Relaxed structures from a DFT study of Mn at the coincidence interface of Mo(001) with TiN(001)

They can include metastable forms and reference structures, such as a clean host or a free molecule. Learned potentials proposed many of the starting structures, and made any amorphous part.

A periodic cell (MnMo73N36Ti36, net moment 2.2 μB), relaxed in r2SCAN with the first 26 atoms held:
146
Lattice="6.3013 6.3013 0 -6.3013 6.3013 0 -0.3913 -0.3913 23.6406" pbc="T T T"
Ti 0.128 2.231 19.224
N -2.032 6.373 19.151
Ti 2.118 4.221 19.257
N -4.114 4.291 19.339
Ti 0.077 6.375 19.267
Ti -2.03 8.482 19.267
Ti 2.101 8.51 19.252
Ti 0.106 10.506 19.252
Ti -2.035 4.213 19.351
N 0.045 4.298 19.352
N 4.235 4.281 19.358
N 2.178 6.338 19.358
Ti -4.191 6.37 19.351
Ti 4.269 6.372 19.354
N 0.043 8.448 19.354
N -4.107 8.45 19.352
N 0.029 0.049 19.465
N -2.054 2.132 19.465
Mo -3.588 4.816 21.495
Mo -0.289 4.812 21.5
Mo 2.977 5.08 21.509
Mo -3.592 8.115 21.5
Mo -0.277 8.128 21.508
Mo -0.518 1.585 21.584
Mo 3.044 7.966 21.555
Mo -0.438 11.449 21.555
Mo 0.068 2.171 0.995
Mo -3.088 5.318 0.984
Mo 0.055 5.321 0.976
Mo 3.194 5.298 0.986
Mo -3.082 8.459 0.978
Mo 0.048 8.453 0.978
Mo 3.191 8.469 0.999
Mo 0.064 11.597 0.999
Mo -1.52 3.744 2.533
Mo 1.634 3.737 2.525
Mo -4.662 6.884 2.533
Mo -1.518 6.886 2.513
Mo 1.625 6.883 2.53
Mo -1.52 10.03 2.53
Mo 1.631 10.035 2.539
Mo 4.781 6.884 2.581
Mo 0.058 2.162 4.125
Mo -3.094 5.31 4.148
Mo 0.056 5.32 4.136
Mo 3.205 5.308 4.149
Mo -3.086 8.461 4.138
Mo 0.055 8.46 4.149
Mo 3.198 8.462 4.146
Mo 0.057 11.602 4.145
Mo -1.529 3.745 5.681
Mo 1.642 3.746 5.679
Mo -4.662 6.876 5.68
Mo -1.52 6.885 5.702
Mo 1.635 6.884 5.704
Mo 4.77 6.874 5.696
Mo -1.521 10.04 5.705
Mo 1.632 10.037 5.708
Mo 0.057 2.161 7.195
Mo -3.092 5.311 7.312
Mo 3.207 5.308 7.309
Mo 0.057 5.354 7.293
Mo -3.051 8.462 7.292
Mo 0.055 8.459 7.285
Mo 3.166 8.461 7.292
Mo 0.058 11.57 7.293
Mo -1.395 3.615 8.745
Mo 1.513 3.616 8.745
Mo -4.79 7.008 8.744
Mo 4.906 7.008 8.75
Mo -1.58 6.825 8.887
Mo 1.694 6.823 8.883
Mo -1.581 10.099 8.886
Mo 1.697 10.099 8.883
Mn 0.061 8.463 10.033
Mo 0.058 2.157 10.555
Mo 0.063 5.718 10.637
Mo -2.693 8.465 10.632
Mo 2.801 8.46 10.636
Mo 0.059 11.205 10.636
Mo -2.178 4.39 10.991
Mo 2.29 4.395 10.994
Mo -4.015 6.227 10.992
Mo 4.128 6.231 10.999
Ti 0.061 8.464 12.525
N 0.059 6.357 12.806
N -2.048 8.463 12.803
N 2.165 8.46 12.819
N 0.057 10.569 12.819
N 0.055 2.158 12.886
Ti 0.056 0.115 12.972
Ti -1.989 2.161 12.972
Ti 2.103 2.164 12.976
Ti -4.199 4.205 13.001
Ti 0.06 4.205 12.975
N -2.044 4.263 13.015
N 2.16 4.264 13.024
N -4.143 6.361 13.016
Ti -1.986 6.418 12.987
Ti 2.105 6.417 13.001
N 4.258 6.361 13.029
Ti -1.987 10.509 12.999
Ti -2.04 4.256 15.043
Ti -4.148 6.363 15.043
N -2.045 6.36 15.036
Ti 0.06 6.39 15.037
Ti -2.013 8.465 15.037
N 0.06 8.464 15.029
N -2.054 2.161 15.082
Ti 0.058 2.162 15.119
N -4.141 4.264 15.065
N 0.056 4.274 15.07
Ti 2.155 4.258 15.062
N 4.259 4.265 15.066
N -6.244 6.351 15.083
N 2.162 6.363 15.066
Ti 4.264 6.366 15.062
N -4.131 8.461 15.07
Ti 2.13 8.464 15.063
Ti 0.058 10.535 15.062
Ti 0.041 0.057 17.242
Ti -2.047 2.144 17.242
N 0.056 2.16 17.189
N -2.044 4.25 17.204
Ti -4.126 4.279 17.176
Ti 0.039 4.282 17.194
N 2.159 4.262 17.182
Ti 4.26 4.288 17.196
N -4.155 6.361 17.204
Ti -2.049 6.355 17.182
N 0.065 6.365 17.176
Ti 2.183 6.363 17.195
N 4.262 6.366 17.223
Ti -4.123 8.443 17.194
N -2.04 8.471 17.176
Ti 0.046 8.451 17.199
N 2.159 8.464 17.179
N 0.059 10.563 17.179
Mo -1.912 6.493 22.949
Mo 1.241 3.345 22.993
Mo -1.909 3.367 23.03
Mo -5.039 6.496 23.029
Mo 1.222 6.498 22.99
Mo -1.906 9.628 22.99
Mo 1.232 9.636 23
Mo 4.384 6.488 23.178

A periodic cell (MnMo73N36Ti36, net moment 1.9 μB), relaxed in r2SCAN with the first 26 atoms held:
146
Lattice="6.3013 6.3013 0 -6.3013 6.3013 0 -0.3913 -0.3913 23.6406" pbc="T T T"
Ti 0.128 2.231 19.224
N -2.032 6.373 19.151
Ti 2.118 4.221 19.257
N -4.114 4.291 19.339
Ti 0.077 6.375 19.267
Ti -2.03 8.482 19.267
Ti 2.101 8.51 19.252
Ti 0.106 10.506 19.252
Ti -2.035 4.213 19.351
N 0.045 4.298 19.352
N 4.235 4.281 19.358
N 2.178 6.338 19.358
Ti -4.191 6.37 19.351
Ti 4.269 6.372 19.354
N 0.043 8.448 19.354
N -4.107 8.45 19.352
N 0.029 0.049 19.465
N -2.054 2.132 19.465
Mo -3.588 4.816 21.495
Mo -0.289 4.812 21.5
Mo 2.977 5.08 21.509
Mo -3.592 8.115 21.5
Mo -0.277 8.128 21.508
Mo -0.518 1.585 21.584
Mo 3.044 7.966 21.555
Mo -0.438 11.449 21.555
Mo 0.072 2.175 0.999
Mo -3.083 5.322 0.985
Mo 0.059 5.325 0.979
Mo 3.198 5.301 0.986
Mo -3.078 8.463 0.981
Mo 0.052 8.457 0.98
Mo 3.195 8.473 1.001
Mo 0.068 11.6 1.001
Mo -1.514 3.749 2.537
Mo 1.639 3.742 2.531
Mo -4.656 6.889 2.536
Mo -1.513 6.891 2.521
Mo 1.629 6.889 2.535
Mo -1.515 10.033 2.535
Mo 1.636 10.041 2.545
Mo 4.787 6.89 2.583
Mo 0.066 2.17 4.132
Mo -3.088 5.317 4.146
Mo 0.062 5.326 4.14
Mo 3.211 5.315 4.145
Mo -3.08 8.467 4.141
Mo 0.062 8.467 4.148
Mo 3.207 8.469 4.147
Mo 0.064 11.611 4.147
Mo -1.515 3.753 5.686
Mo 1.648 3.752 5.69
Mo -4.653 6.888 5.684
Mo -1.514 6.891 5.719
Mo 1.645 6.892 5.707
Mo 4.785 6.888 5.696
Mo -1.513 10.049 5.707
Mo 1.642 10.047 5.712
Mo 0.075 2.179 7.217
Mo -3.084 5.32 7.306
Mo 0.077 5.349 7.307
Mo 3.218 5.32 7.302
Mo -3.055 8.482 7.306
Mo 0.063 8.468 7.27
Mo 3.181 8.469 7.296
Mo 0.066 11.586 7.297
Mo -1.379 3.625 8.749
Mo -4.78 7.024 8.747
Mo 1.574 3.677 8.827
Mo 4.902 7.006 8.753
Mo -1.602 6.804 8.915
Mo 1.724 6.804 8.876
Mo -1.598 10.128 8.878
Mo 1.738 10.14 8.89
Mo 0.069 8.472 9.992
Mo 0.072 2.171 10.562
Mo 0.078 5.63 10.595
Mo 2.852 8.444 10.63
Mo -2.782 8.483 10.587
Mo 0.043 11.257 10.628
Mo -2.166 4.393 11
Mo -4.012 6.239 11.001
Mo 4.077 6.179 10.981
Mn 2.249 4.356 11.116
Ti 0.063 8.466 12.554
N 0.058 6.343 12.812
N -2.061 8.462 12.809
N 2.17 8.453 12.836
N 0.049 10.574 12.836
N 0.052 2.154 12.887
Ti 0.044 0.109 12.969
Ti -1.995 2.148 12.969
Ti 2.103 2.167 12.981
Ti -4.205 4.198 12.999
Ti 0.063 4.205 12.98
N -2.046 4.258 13.015
N 2.159 4.262 13.019
N 4.246 6.349 13.014
N -4.147 6.359 13.016
Ti -1.98 6.424 12.972
Ti 2.094 6.396 12.985
Ti -2.008 10.497 12.983
Ti -2.042 4.254 15.039
Ti -4.151 6.36 15.039
N -2.046 6.359 15.031
Ti 0.058 6.385 15.038
Ti -2.018 8.463 15.038
N 0.057 8.461 15.022
N -2.056 2.156 15.081
Ti 0.055 2.158 15.115
N -4.144 4.261 15.062
N 0.054 4.271 15.071
Ti 2.154 4.257 15.066
N 4.258 4.261 15.058
N -6.248 6.348 15.081
N 2.158 6.361 15.058
Ti 4.258 6.36 15.054
N -4.133 8.458 15.07
Ti 2.131 8.461 15.064
Ti 0.055 10.535 15.064
Ti 0.039 0.056 17.241
Ti -2.048 2.141 17.241
N 0.055 2.159 17.188
N -2.046 4.249 17.204
Ti -4.127 4.278 17.175
Ti 0.036 4.281 17.192
N 2.158 4.261 17.182
Ti 4.261 4.288 17.197
N -4.156 6.36 17.205
Ti -2.052 6.354 17.183
N 0.064 6.364 17.176
Ti 2.184 6.364 17.196
N 4.261 6.365 17.221
Ti -4.124 8.441 17.191
Ti 0.044 8.448 17.195
N -2.041 8.469 17.176
N 2.157 8.462 17.18
N 0.058 10.561 17.18
Mo 1.244 3.347 22.995
Mo -1.907 3.369 23.031
Mo -5.037 6.498 23.03
Mo -1.911 6.495 22.954
Mo 1.224 6.5 22.993
Mo -1.905 9.63 22.993
Mo 1.235 9.639 23.006
Mo 4.385 6.489 23.18

A periodic cell (MnMo73N36Ti36, net moment 1.8 μB), relaxed in r2SCAN with the first 26 atoms held:
146
Lattice="6.3013 6.3013 0 -6.3013 6.3013 0 -0.3913 -0.3913 23.6406" pbc="T T T"
Ti 0.128 2.231 19.224
N -2.032 6.373 19.151
Ti 2.118 4.221 19.257
N -4.114 4.291 19.339
Ti 0.077 6.375 19.267
Ti -2.03 8.482 19.267
Ti 2.101 8.51 19.252
Ti 0.106 10.506 19.252
Ti -2.035 4.213 19.351
N 0.045 4.298 19.352
N 4.235 4.281 19.358
N 2.178 6.338 19.358
Ti -4.191 6.37 19.351
Ti 4.269 6.372 19.354
N 0.043 8.448 19.354
N -4.107 8.45 19.352
N 0.029 0.049 19.465
N -2.054 2.132 19.465
Mo -3.588 4.816 21.495
Mo -0.289 4.812 21.5
Mo 2.977 5.08 21.509
Mo -3.592 8.115 21.5
Mo -0.277 8.128 21.508
Mo -0.518 1.585 21.584
Mo 3.044 7.966 21.555
Mo -0.438 11.449 21.555
Mo 0.064 2.168 0.999
Mo -3.091 5.315 0.984
Mo 0.051 5.319 0.978
Mo 3.192 5.295 0.985
Mo -3.085 8.456 0.981
Mo 0.045 8.45 0.979
Mo 3.188 8.466 1.002
Mo 0.061 11.594 1.001
Mo -1.525 3.739 2.537
Mo 1.629 3.732 2.527
Mo -4.667 6.88 2.536
Mo -1.523 6.882 2.519
Mo 1.62 6.881 2.535
Mo -1.524 10.025 2.535
Mo 1.626 10.031 2.548
Mo 4.775 6.879 2.586
Mo 0.051 2.155 4.132
Mo -3.099 5.306 4.145
Mo 0.05 5.313 4.138
Mo 3.2 5.304 4.145
Mo -3.093 8.455 4.138
Mo 0.05 8.456 4.148
Mo 3.193 8.456 4.149
Mo 0.051 11.598 4.149
Mo -1.535 3.734 5.685
Mo 1.63 3.735 5.678
Mo -4.673 6.87 5.684
Mo -1.529 6.877 5.707
Mo 1.628 6.877 5.706
Mo 4.767 6.871 5.707
Mo -1.529 10.034 5.707
Mo 1.628 10.033 5.726
Mo 0.042 2.146 7.217
Mo -3.099 5.306 7.305
Mo 0.052 5.341 7.297
Mo 3.198 5.3 7.302
Mo 3.172 8.443 7.306
Mo -3.064 8.456 7.296
Mo 0.048 8.454 7.271
Mo 0.04 11.577 7.307
Mo -1.401 3.604 8.748
Mo 1.516 3.62 8.75
Mo -4.801 7.003 8.746
Mo 4.845 6.949 8.83
Mo -1.615 6.791 8.896
Mo 1.713 6.795 8.874
Mo -1.609 10.117 8.877
Mo 1.725 10.128 8.913
Mo 0.063 8.466 9.993
Mo 0.043 2.144 10.562
Mo 0.079 5.679 10.639
Mo 2.904 8.439 10.583
Mo -2.736 8.482 10.629
Mo 0.036 11.31 10.58
Mo -2.177 4.38 11
Mo 2.342 4.449 10.977
Mo -4.024 6.226 11
Mn 4.169 6.27 11.123
Ti 0.057 8.459 12.557
N 0.066 6.351 12.822
N -2.053 8.469 12.819
N 2.179 8.46 12.826
N 0.057 10.581 12.827
N 0.058 2.16 12.886
Ti 0.053 0.113 12.976
Ti -1.99 2.156 12.977
Ti 2.107 2.176 12.973
Ti -4.207 4.196 12.982
Ti 0.072 4.209 12.973
N -2.039 4.264 13.015
N 2.173 4.275 13.009
N -4.141 6.365 13.015
Ti -1.981 6.424 12.986
Ti 2.127 6.429 12.984
N 4.26 6.362 13.025
Ti -1.974 10.53 12.982
Ti -2.039 4.258 15.039
Ti -4.146 6.364 15.039
N -2.042 6.363 15.034
Ti 0.064 6.388 15.038
Ti -2.015 8.469 15.038
N 0.062 8.466 15.023
N -2.051 2.163 15.083
Ti 0.062 2.165 15.115
N -4.14 4.265 15.059
N 0.06 4.276 15.069
Ti 2.16 4.262 15.053
N 4.264 4.266 15.057
N -6.241 6.353 15.083
N 2.163 6.367 15.058
Ti 4.263 6.365 15.068
N -4.128 8.464 15.068
Ti 2.135 8.466 15.065
Ti 0.061 10.538 15.064
Ti 0.043 0.058 17.24
Ti -2.045 2.145 17.24
N 0.058 2.162 17.188
Ti -4.124 4.281 17.179
N -2.043 4.251 17.204
Ti 0.04 4.284 17.192
N 2.161 4.264 17.18
Ti 4.26 4.288 17.197
N -4.154 6.362 17.204
Ti -2.048 6.357 17.181
N 0.066 6.366 17.177
Ti 2.183 6.363 17.196
N 4.264 6.367 17.224
Ti -4.122 8.444 17.192
N -2.038 8.472 17.176
Ti 0.047 8.451 17.195
N 2.16 8.464 17.179
N 0.06 10.564 17.179
Mo 1.24 3.343 22.995
Mo -1.911 3.366 23.031
Mo -5.04 6.495 23.03
Mo -1.915 6.492 22.952
Mo 1.221 6.496 22.992
Mo -1.909 9.627 22.993
Mo 1.23 9.635 23.007
Mo 4.382 6.486 23.181

A periodic cell (MnMo73N36Ti36, net moment 1.9 μB), relaxed in r2SCAN with the first 26 atoms held:
146
Lattice="6.3013 6.3013 0 -6.3013 6.3013 0 -0.3913 -0.3913 23.6406" pbc="T T T"
Ti 0.128 2.231 19.224
N -2.032 6.373 19.151
Ti 2.118 4.221 19.257
N -4.114 4.291 19.339
Ti 0.077 6.375 19.267
Ti -2.03 8.482 19.267
Ti 2.101 8.51 19.252
Ti 0.106 10.506 19.252
Ti -2.035 4.213 19.351
N 0.045 4.298 19.352
N 4.235 4.281 19.358
N 2.178 6.338 19.358
Ti -4.191 6.37 19.351
Ti 4.269 6.372 19.354
N 0.043 8.448 19.354
N -4.107 8.45 19.352
N 0.029 0.049 19.465
N -2.054 2.132 19.465
Mo -3.588 4.816 21.495
Mo -0.289 4.812 21.5
Mo 2.977 5.08 21.509
Mo -3.592 8.115 21.5
Mo -0.277 8.128 21.508
Mo -0.518 1.585 21.584
Mo 3.044 7.966 21.555
Mo -0.438 11.449 21.555
Mo 0.072 2.167 0.999
Mo -3.084 5.314 0.984
Mo 0.06 5.318 0.978
Mo 3.199 5.293 0.987
Mo 0.052 8.45 0.98
Mo -3.077 8.455 0.98
Mo 3.195 8.464 1.001
Mo 0.068 11.593 1.001
Mo -1.514 3.738 2.535
Mo 1.639 3.731 2.529
Mo -4.656 6.878 2.538
Mo -1.512 6.882 2.517
Mo 1.63 6.878 2.536
Mo -1.515 10.024 2.538
Mo 1.636 10.03 2.543
Mo 4.787 6.878 2.584
Mo 0.066 2.154 4.133
Mo -3.087 5.304 4.144
Mo 0.064 5.312 4.137
Mo 3.212 5.301 4.146
Mo -3.08 8.454 4.141
Mo 0.062 8.455 4.149
Mo 3.207 8.454 4.146
Mo 0.064 11.597 4.149
Mo -1.514 3.731 5.681
Mo 1.651 3.734 5.684
Mo -4.657 6.871 5.69
Mo -1.513 6.875 5.703
Mo 1.644 6.875 5.709
Mo 4.783 6.865 5.701
Mo -1.514 10.032 5.722
Mo 1.642 10.03 5.708
Mo 0.074 2.144 7.218
Mo -3.082 5.3 7.305
Mo 0.065 5.339 7.297
Mo 3.215 5.3 7.302
Mo -3.055 8.442 7.305
Mo 0.063 8.452 7.271
Mo 3.18 8.454 7.295
Mo 0.077 11.575 7.307
Mo -1.396 3.619 8.749
Mo 1.52 3.601 8.748
Mo -4.727 6.947 8.823
Mo 4.919 7 8.752
Mo -1.596 6.798 8.877
Mo 1.735 6.783 8.892
Mo -1.605 10.123 8.914
Mo 1.728 10.118 8.871
Mo 0.068 8.462 9.993
Mo 0.072 2.139 10.562
Mo 0.045 5.676 10.635
Mo -2.783 8.445 10.587
Mo 2.852 8.479 10.629
Mo 0.077 11.3 10.588
Mo -2.229 4.441 10.973
Mo 2.289 4.385 11.003
Mo 4.139 6.227 11.008
Mn -4.054 6.269 11.113
Ti 0.063 8.46 12.555
N 0.051 6.351 12.822
N -2.061 8.464 12.809
N 2.17 8.467 12.835
N 0.055 10.582 12.827
N 0.051 2.161 12.887
Ti 0.061 0.113 12.977
Ti -1.994 2.173 12.969
Ti 2.103 2.159 12.981
Ti -4.211 4.226 12.985
Ti 0.047 4.209 12.973
N -2.056 4.275 13
N 2.155 4.265 13.024
N -4.145 6.362 13.01
Ti -2.008 6.43 12.973
Ti 2.1 6.424 12.999
N 4.256 6.366 13.028
Ti -1.981 10.502 12.982
Ti -2.046 4.261 15.034
Ti -4.148 6.363 15.047
N -2.046 6.364 15.028
Ti 0.057 6.39 15.038
Ti -2.018 8.468 15.039
N 0.057 8.466 15.023
N -2.056 2.165 15.081
Ti 0.055 2.164 15.115
N -4.145 4.265 15.057
N 0.052 4.276 15.069
Ti 2.153 4.259 15.058
N 4.258 4.266 15.061
N -6.246 6.354 15.084
N 2.158 6.366 15.063
Ti 4.261 6.367 15.058
N -4.133 8.463 15.07
Ti 2.131 8.468 15.065
Ti 0.055 10.539 15.064
Ti 0.039 0.059 17.24
Ti -2.048 2.145 17.241
N 0.055 2.162 17.188
Ti -4.126 4.279 17.178
N -2.046 4.252 17.202
Ti 0.036 4.284 17.192
N 2.158 4.263 17.182
Ti 4.258 4.29 17.198
N -4.156 6.362 17.204
Ti -2.049 6.355 17.183
N 0.064 6.367 17.177
Ti 2.182 6.365 17.192
N 4.262 6.368 17.224
Ti -4.125 8.444 17.191
N -2.041 8.471 17.176
Ti 0.044 8.451 17.196
N 2.157 8.465 17.18
N 0.058 10.564 17.179
Mo 1.244 3.343 22.995
Mo -1.907 3.365 23.031
Mo -5.036 6.494 23.031
Mo -1.911 6.491 22.951
Mo 1.224 6.496 22.994
Mo -1.904 9.626 22.995
Mo 1.236 9.634 23.003
Mo 4.386 6.485 23.18

A periodic cell (MnMo73N36Ti36, net moment 2.2 μB), relaxed in r2SCAN with the first 26 atoms held:
146
Lattice="6.3013 6.3013 0 -6.3013 6.3013 0 -0.3913 -0.3913 23.6406" pbc="T T T"
Ti 0.128 2.231 19.224
N -2.032 6.373 19.151
Ti 2.118 4.221 19.257
N -4.114 4.291 19.339
Ti 0.077 6.375 19.267
Ti -2.03 8.482 19.267
Ti 2.101 8.51 19.252
Ti 0.106 10.506 19.252
Ti -2.035 4.213 19.351
N 0.045 4.298 19.352
N 4.235 4.281 19.358
N 2.178 6.338 19.358
Ti -4.191 6.37 19.351
Ti 4.269 6.372 19.354
N 0.043 8.448 19.354
N -4.107 8.45 19.352
N 0.029 0.049 19.465
N -2.054 2.132 19.465
Mo -3.588 4.816 21.495
Mo -0.289 4.812 21.5
Mo 2.977 5.08 21.509
Mo -3.592 8.115 21.5
Mo -0.277 8.128 21.508
Mo -0.518 1.585 21.584
Mo 3.044 7.966 21.555
Mo -0.438 11.449 21.555
Mo 0.064 2.175 0.995
Mo -3.091 5.322 0.979
Mo 0.051 5.325 0.974
Mo 3.19 5.302 0.984
Mo -3.085 8.464 0.979
Mo 0.045 8.456 0.977
Mo 3.188 8.473 0.997
Mo 0.061 11.599 0.999
Mo -1.525 3.75 2.541
Mo 1.628 3.743 2.525
Mo -4.667 6.889 2.535
Mo -1.523 6.892 2.514
Mo 1.619 6.889 2.538
Mo -1.525 10.034 2.533
Mo 1.626 10.04 2.541
Mo 4.775 6.89 2.58
Mo 0.051 2.169 4.121
Mo -3.101 5.317 4.134
Mo 0.047 5.324 4.131
Mo 3.198 5.315 4.144
Mo -3.093 8.467 4.138
Mo 0.05 8.466 4.146
Mo 3.194 8.471 4.14
Mo 0.05 11.61 4.146
Mo -1.532 3.748 5.703
Mo 1.632 3.751 5.676
Mo -4.672 6.887 5.674
Mo -1.533 6.892 5.702
Mo 1.63 6.889 5.709
Mo 4.767 6.883 5.693
Mo -1.531 10.05 5.707
Mo 1.625 10.049 5.708
Mo 0.049 2.169 7.195
Mo -3.102 5.323 7.284
Mo 3.194 5.322 7.306
Mo 0.037 5.353 7.291
Mo -3.07 8.476 7.299
Mo 0.044 8.47 7.261
Mo 3.167 8.481 7.29
Mo 0.043 11.59 7.301
Mn -1.412 3.634 8.728
Mo 1.46 3.637 8.747
Mo -4.795 7.015 8.739
Mo 4.882 7.059 8.75
Mo -1.611 6.772 8.888
Mo 1.706 6.811 8.886
Mo -1.622 10.139 8.88
Mo 1.754 10.134 8.883
Mo 0.049 8.484 9.966
Mo 0.093 2.12 10.558
Mo 0.043 5.665 10.621
Mo -2.757 8.468 10.61
Mo 2.865 8.479 10.612
Mo 0.054 11.276 10.607
Mo -2.161 4.376 10.986
Mo 2.292 4.39 10.999
Mo -4.001 6.213 10.995
Mo 4.132 6.226 11.005
Ti 0.062 8.461 12.534
N 0.061 6.349 12.812
N -2.051 8.458 12.816
N 2.173 8.457 12.825
N 0.06 10.571 12.834
N 0.06 2.152 12.893
Ti 0.063 0.11 12.971
Ti -1.983 2.155 12.976
Ti 2.105 2.157 12.975
Ti -4.199 4.197 12.992
Ti 0.064 4.198 12.979
N -2.04 4.258 13.004
N 2.165 4.262 13.024
N -4.138 6.355 13.017
Ti -1.98 6.417 12.981
Ti 2.103 6.42 12.997
N 4.259 6.356 13.028
Ti -1.978 10.499 12.998
Ti -2.037 4.253 15.039
Ti -4.146 6.359 15.045
N -2.042 6.357 15.032
Ti 0.062 6.387 15.039
Ti -2.013 8.463 15.044
N 0.062 8.461 15.028
N -2.052 2.158 15.083
Ti 0.062 2.158 15.118
N -4.138 4.261 15.062
N 0.059 4.272 15.072
Ti 2.156 4.254 15.06
N 4.262 4.263 15.066
N -6.241 6.348 15.085
N 2.164 6.361 15.064
Ti 4.267 6.363 15.062
N -4.127 8.457 15.072
Ti 2.133 8.462 15.066
Ti 0.061 10.534 15.07
Ti 0.042 0.056 17.245
Ti -2.045 2.142 17.242
N 0.057 2.159 17.188
N -2.043 4.249 17.203
Ti -4.124 4.277 17.178
Ti 0.039 4.282 17.193
N 2.16 4.261 17.183
Ti 4.261 4.287 17.195
N -4.153 6.359 17.204
Ti -2.047 6.354 17.183
N 0.066 6.364 17.177
Ti 2.184 6.362 17.194
N 4.264 6.365 17.225
Ti -4.122 8.442 17.195
Ti 0.047 8.449 17.198
N -2.038 8.469 17.178
N 2.16 8.462 17.18
N 0.06 10.562 17.181
Mo 1.239 3.347 22.993
Mo -1.912 3.369 23.034
Mo -5.04 6.499 23.03
Mo -1.915 6.495 22.95
Mo 1.221 6.5 22.994
Mo -1.909 9.63 22.991
Mo 1.229 9.64 23.003
Mo 4.381 6.49 23.179

A periodic cell (MnMo73N36Ti36, net moment 2.3 μB), relaxed in r2SCAN with the first 26 atoms held:
146
Lattice="6.3013 6.3013 0 -6.3013 6.3013 0 -0.3913 -0.3913 23.6406" pbc="T T T"
Ti 0.128 2.231 19.224
N -2.032 6.373 19.151
Ti 2.118 4.221 19.257
N -4.114 4.291 19.339
Ti 0.077 6.375 19.267
Ti -2.03 8.482 19.267
Ti 2.101 8.51 19.252
Ti 0.106 10.506 19.252
Ti -2.035 4.213 19.351
N 0.045 4.298 19.352
N 4.235 4.281 19.358
N 2.178 6.338 19.358
Ti -4.191 6.37 19.351
Ti 4.269 6.372 19.354
N 0.043 8.448 19.354
N -4.107 8.45 19.352
N 0.029 0.049 19.465
N -2.054 2.132 19.465
Mo -3.588 4.816 21.495
Mo -0.289 4.812 21.5
Mo 2.977 5.08 21.509
Mo -3.592 8.115 21.5
Mo -0.277 8.128 21.508
Mo -0.518 1.585 21.584
Mo 3.044 7.966 21.555
Mo -0.438 11.449 21.555
Mo 0.072 2.175 0.993
Mo -3.083 5.322 0.983
Mo 0.059 5.325 0.975
Mo 3.197 5.3 0.98
Mo -3.079 8.463 0.978
Mo 0.052 8.456 0.977
Mo 3.194 8.473 1
Mo 0.069 11.599 1
Mo 1.639 3.742 2.534
Mo -1.515 3.75 2.532
Mo -4.656 6.889 2.532
Mo -1.512 6.892 2.52
Mo 1.629 6.888 2.531
Mo -1.515 10.034 2.532
Mo 1.636 10.04 2.543
Mo 4.787 6.89 2.585
Mo 0.065 2.169 4.12
Mo -3.087 5.317 4.144
Mo 0.064 5.324 4.132
Mo 3.211 5.315 4.134
Mo -3.081 8.47 4.133
Mo 0.062 8.467 4.146
Mo 3.206 8.468 4.147
Mo 0.063 11.61 4.146
Mo -1.518 3.749 5.677
Mo 1.646 3.751 5.701
Mo -4.657 6.886 5.676
Mo -1.516 6.89 5.706
Mo 1.647 6.892 5.704
Mo 4.782 6.886 5.691
Mo 1.643 10.048 5.71
Mo -1.513 10.052 5.705
Mo 0.066 2.17 7.193
Mo -3.077 5.326 7.31
Mo 3.219 5.32 7.277
Mo 0.077 5.354 7.292
Mo -3.051 8.481 7.29
Mo 0.065 8.47 7.262
Mo 3.186 8.476 7.3
Mo 0.073 11.59 7.301
Mo -1.342 3.639 8.746
Mn 1.531 3.635 8.729
Mo 4.913 7.016 8.746
Mo -4.766 7.06 8.744
Mo -1.59 6.816 8.893
Mo 1.729 6.767 8.884
Mo -1.637 10.133 8.886
Mo 1.742 10.143 8.878
Mo 0.079 8.483 9.962
Mo 0.016 2.116 10.561
Mo 0.083 5.659 10.616
Mo -2.754 8.486 10.61
Mo 2.872 8.464 10.609
Mo 0.062 11.277 10.607
Mo -2.18 4.386 10.996
Mo 2.276 4.38 10.993
Mo -4.019 6.224 10.997
Mo 4.115 6.216 11.004
Ti 0.059 8.461 12.532
N 0.056 6.349 12.812
N -2.055 8.459 12.809
N 2.168 8.456 12.833
N 0.053 10.571 12.834
N 0.049 2.152 12.894
Ti 0.051 0.11 12.972
Ti -1.993 2.154 12.973
Ti 2.096 2.157 12.979
Ti -4.208 4.195 12.999
Ti 0.054 4.198 12.979
N -2.049 4.262 13.015
N 2.156 4.259 13.015
N -4.143 6.356 13.016
Ti -1.983 6.421 12.983
Ti 2.099 6.417 12.993
N 4.254 6.356 13.031
Ti -1.987 10.502 12.992
Ti -2.042 4.253 15.042
Ti -4.151 6.361 15.042
N -2.046 6.358 15.034
Ti 0.059 6.387 15.04
Ti -2.016 8.463 15.04
N 0.058 8.462 15.028
N -2.057 2.158 15.085
Ti 0.055 2.158 15.118
N -4.143 4.261 15.066
N 0.054 4.272 15.072
Ti 2.151 4.254 15.057
N 4.257 4.262 15.063
N -6.246 6.348 15.086
N 2.16 6.36 15.063
Ti 4.261 6.362 15.065
N -4.132 8.458 15.071
Ti 2.13 8.462 15.071
Ti 0.056 10.534 15.07
Ti 0.04 0.056 17.245
Ti -2.047 2.142 17.245
N 0.055 2.159 17.188
N -2.045 4.249 17.205
Ti -4.127 4.278 17.177
Ti 0.037 4.282 17.193
N 2.158 4.261 17.181
Ti 4.259 4.286 17.196
N -4.156 6.36 17.206
Ti -2.05 6.355 17.182
N 0.064 6.364 17.178
Ti 2.182 6.362 17.195
N 4.261 6.365 17.225
Ti -4.124 8.441 17.193
Ti 0.044 8.449 17.198
N -2.041 8.469 17.177
N 2.158 8.462 17.182
N 0.058 10.562 17.181
Mo 1.244 3.347 22.997
Mo -1.907 3.369 23.029
Mo -5.036 6.497 23.029
Mo -1.912 6.494 22.953
Mo 1.224 6.5 22.991
Mo -1.905 9.63 22.992
Mo 1.234 9.638 23.003
Mo 4.386 6.489 23.182
